Relaxed surfaces of CdAlON (Pca21)

Miller indices refer to the conventional cell with roughly a = 5.7 Å, b = 6.8 Å, c = 5.2 Å. A slab's termination, or an adsorbate's site, needn't be the most stable one. Unless it was free, the lattice is the bulk crystal's, which may come from another functional.

A (010) slab (8 Al, 8 Cd, 8 N and 8 O atoms), relaxed in r2SCAN:
32
Lattice="5.2339 0 0 0 5.6965 0 0 0 25.9771" pbc="T T F"
O 2.94 0.253 7.207
O 0.323 2.595 7.207
Cd 5.123 0.464 7.307
Cd 2.506 2.384 7.307
Al 5.191 3.344 8.813
Al 2.574 5.2 8.813
N 3.322 3.484 8.991
N 0.705 5.061 8.991
N 3.326 0.629 10.146
N 0.709 2.22 10.146
Al 5.199 0.504 10.31
Al 2.582 2.345 10.31
O 2.961 3.079 11.926
O 0.344 5.465 11.926
Cd 0.034 3.228 11.957
Cd 2.651 5.317 11.957
Cd 0.034 0.379 14.02
Cd 2.651 2.469 14.02
O 2.961 0.231 14.051
O 0.344 2.617 14.051
Al 5.199 3.352 15.667
Al 2.582 5.193 15.667
N 3.326 3.477 15.831
N 0.709 5.068 15.831
N 3.322 0.636 16.986
N 0.705 2.212 16.986
Al 5.191 0.496 17.164
Al 2.574 2.352 17.164
Cd 5.123 3.312 18.67
Cd 2.506 5.233 18.67
O 2.94 3.101 18.77
O 0.323 5.444 18.77
